Relaxed structures: Fd-3m MgIn2S4(100) on R-3c PrAlO3(01-12)

1 cell of MgIn2S4(100) on 2 of PrAlO3(01-12), with [011] along [2-201]; the film is strained by −0.9% and −1.5% in the plane and +1.7% along its normal. The learned potential PET-MAD placed the film on the substrate, for up to three pairs of terminations. DFT then relaxed up to 6 Å on each side of the interface, with the rest of the substrate held and the rest of the film rigid, and the same atoms of each slab alone.

The interface (20 Al, 14 In, 7 Mg, 60 O, 20 Pr and 28 S atoms), relaxed in r2SCAN+rVV10:
149
Lattice="5.3025 5.3346 0 -5.3025 5.3346 0 0 0 51.84" pbc="T T F"
O -0.104 0.332 6.607
O -0.104 5.667 6.607
Pr -0.103 2.436 6.875
Pr -0.103 7.771 6.875
O -1.435 3.912 8.38
O 1.192 3.883 8.388
O 3.867 3.912 8.38
Al -0.11 5.255 8.4
Al 5.193 5.255 8.4
O 1.192 9.218 8.388
O 1.236 1.383 8.658
Al 2.546 2.708 8.735
O -1.42 6.742 8.663
O 1.236 6.718 8.658
O 3.883 6.742 8.663
Al 2.546 8.043 8.735
O -0.092 5.147 10.391
Pr -2.772 5.374 10.351
Pr 2.531 5.374 10.351
O -0.092 10.481 10.391
Pr -0.116 2.67 10.471
O -2.746 2.874 10.51
O 2.556 2.874 10.51
Pr -0.116 8.005 10.471
O 1.146 1.42 12.198
O -1.51 6.565 12.186
O 3.792 6.565 12.186
O 1.146 6.755 12.198
Al 2.554 2.667 12.344
Al -0.097 5.335 12.344
Al 5.206 5.335 12.344
Al 2.554 8.002 12.344
O -1.312 3.891 12.499
O -3.963 4.111 12.499
O 1.34 4.111 12.499
O -1.312 9.226 12.499
O -0.081 0.22 14.225
Pr -0.081 2.667 14.225
Pr -2.732 5.335 14.225
Pr 2.57 5.335 14.225
O -0.081 5.555 14.225
O -2.732 7.782 14.225
O 2.57 7.782 14.225
Pr -0.081 8.002 14.225
O 1.15 3.891 15.95
O -1.501 4.111 15.95
O 3.801 4.111 15.95
O 1.15 9.226 15.95
Al 2.587 2.667 16.105
Al -0.065 5.335 16.105
Al 5.238 5.335 16.105
Al 2.587 8.002 16.105
O -1.279 1.444 16.26
O -3.931 6.558 16.26
O 1.372 6.558 16.26
O -1.279 6.779 16.26
Pr -0.048 2.667 17.985
O -2.7 2.888 17.985
O 2.603 2.888 17.985
O -0.048 5.114 17.985
Pr -2.7 5.335 17.985
Pr 2.603 5.335 17.985
Pr -0.048 8.002 17.985
O -0.048 10.449 17.985
O 1.182 1.444 19.71
O -1.469 6.558 19.71
O 3.834 6.558 19.71
O 1.182 6.779 19.71
Al 2.618 2.682 19.855
Al -0.022 5.327 19.862
Al 5.266 5.325 19.867
Al 2.618 8 19.852
O -1.246 3.888 20.004
O -3.89 4.115 20.014
O 1.416 4.125 20.002
O -1.243 9.218 20.012
O -0.026 0.189 21.746
Pr -0.02 2.674 21.71
O -2.714 7.844 21.736
O 2.627 7.8 21.726
Pr 0.007 7.971 21.73
Pr -2.647 5.336 21.761
Pr 2.628 5.315 21.824
O -0.002 5.483 21.751
O -1.427 4.071 23.522
O 1.238 9.265 23.511
Al 2.654 2.681 23.583
O 1.204 3.872 23.561
O 3.955 4.022 23.55
Al 5.267 5.351 23.621
O -1.274 6.759 23.64
Al 2.649 7.946 23.566
O -1.188 1.46 23.695
Al 0.002 5.358 23.704
O 1.333 6.657 23.713
O -3.862 6.537 23.762
Pr -0.012 8.05 25.314
Pr 0.048 2.677 25.356
In -2.687 5.432 25.351
O -0.3 5.299 25.64
O -5.005 5.27 25.827
S -2.637 3.002 26.046
S -2.614 7.789 26.217
Mg -0.239 5.398 27.587
In 0.038 10.591 28.021
S 2.745 5.39 28.156
S -0.001 2.763 28.331
S 0.124 7.862 28.404
S -2.658 5.204 28.551
In 2.739 7.894 28.634
Mg 1.615 3.943 29.795
S 0.064 10.515 30.873
In -2.643 5.249 31.132
In 0.056 7.926 31.122
S 0.028 5.308 31.167
S 2.636 7.987 31.178
S -2.502 7.822 31.27
Mg 4.085 6.548 32.495
S -2.497 5.288 33.769
S 0.058 7.814 33.769
In 0.105 5.216 33.862
In -2.546 7.883 33.863
S 0.154 2.62 33.958
S 2.709 5.146 33.959
Mg 1.434 9.215 35.233
S 0.171 5.158 36.501
S -2.606 7.937 36.504
In 0.107 2.549 36.599
In 2.759 5.214 36.598
S 2.822 7.823 36.695
S 0.044 10.607 36.693
Mg -1.217 6.548 37.966
S 0.105 2.506 39.224
S 2.852 5.342 39.239
S 0.256 7.986 39.219
In -2.448 2.608 39.342
In -5.12 5.256 39.345
S -2.521 5.176 39.569
Mg 1.303 4.059 40.649
In 0.124 7.824 41.704
S 0.138 10.388 41.941
S -2.575 2.6 42.041
S -2.47 7.923 41.954
In -2.48 5.223 42.344
S 0.17 5.409 42.346
Mg 3.289 5.723 43.068
In -2.598 7.968 44.506
S -2.853 5.647 44.797
S 3.116 4.796 45.253

The strained slab of Fd-3m MgIn2S4(100) alone (14 In, 7 Mg and 28 S atoms), relaxed in r2SCAN+rVV10:
49
Lattice="5.3025 5.3346 0 -5.3025 5.3346 0 0 0 33.6" pbc="T T F"
S -2.941 7.568 6.753
S -2.124 2.831 7.232
In 0.196 2.608 7.482
Mg -2.026 7.255 8.913
S 2.916 5.204 9.698
In 2.76 7.822 9.684
S 0.126 7.931 9.985
S 0.17 2.469 10.051
S -2.7 5.16 10.076
In 0.031 10.54 10.302
Mg 1.596 4.011 11.372
S 2.723 7.883 12.473
In -2.512 5.15 12.683
In 0.155 7.799 12.683
S 0.068 5.237 12.803
S -2.444 7.789 12.792
S 0.189 10.407 12.792
Mg 4.082 6.556 14.068
S -2.501 5.297 15.341
S 0.054 7.823 15.341
In 0.102 5.225 15.434
In -2.55 7.892 15.435
S 0.15 2.629 15.531
S 2.705 5.155 15.531
Mg 1.431 9.224 16.805
S 0.167 5.167 18.073
S -2.61 7.946 18.076
In 0.104 2.558 18.172
In 2.756 5.223 18.17
S 2.818 7.832 18.268
S 0.041 10.616 18.265
Mg -1.221 6.556 19.538
S 0.101 2.515 20.797
S 2.848 5.351 20.812
S 0.252 7.995 20.792
In -2.452 2.618 20.915
In -5.124 5.265 20.917
S -2.525 5.185 21.141
Mg 1.3 4.068 22.222
In 0.12 7.833 23.276
S -2.473 7.932 23.526
S 0.134 10.397 23.514
S -2.578 2.609 23.613
In -2.484 5.231 23.917
S 0.166 5.418 23.918
Mg 3.285 5.732 24.64
In -2.601 7.977 26.078
S -2.856 5.656 26.369
S 3.112 4.805 26.825
